Relaxed structures: CaZn2NSb

Hydrostatic pressure was applied to CaZn2NSb. The atoms and the lattice relaxed at each pressure.

CaZn2NSb (Pmmm), relaxed in PBEsol (GPAW):
{"group": "Pmmm", "cell": {"a": 3.307, "b": 4.935, "c": 5.329}, "sites": [["Ca", "1c", 0, 0, 0.5], ["N", "1g", 0, 0.5, 0.5], ["Sb", "1b", 0.5, 0, 0], ["Zn", "2t", 0.5, 0.5, 0.2515]]}

CaZn2NSb (Pmmm), at 1.5 GPa, relaxed in PBEsol (GPAW):
{"group": "Pmmm", "cell": {"a": 3.28, "b": 4.908, "c": 5.302}, "sites": [["Ca", "1c", 0, 0, 0.5], ["N", "1g", 0, 0.5, 0.5], ["Sb", "1b", 0.5, 0, 0], ["Zn", "2t", 0.5, 0.5, 0.2504]]}

CaZn2NSb (Pmmm), at 3 GPa, relaxed in PBEsol (GPAW):
{"group": "Pmmm", "cell": {"a": 3.255, "b": 4.885, "c": 5.278}, "sites": [["Ca", "1c", 0, 0, 0.5], ["N", "1g", 0, 0.5, 0.5], ["Sb", "1b", 0.5, 0, 0], ["Zn", "2t", 0.5, 0.5, 0.2494]]}

CaZn2NSb (Pmmm), at 4.5 GPa, relaxed in PBEsol (GPAW):
{"group": "Pmmm", "cell": {"a": 3.232, "b": 4.862, "c": 5.256}, "sites": [["Ca", "1c", 0, 0, 0.5], ["N", "1g", 0, 0.5, 0.5], ["Sb", "1b", 0.5, 0, 0], ["Zn", "2t", 0.5, 0.5, 0.2484]]}
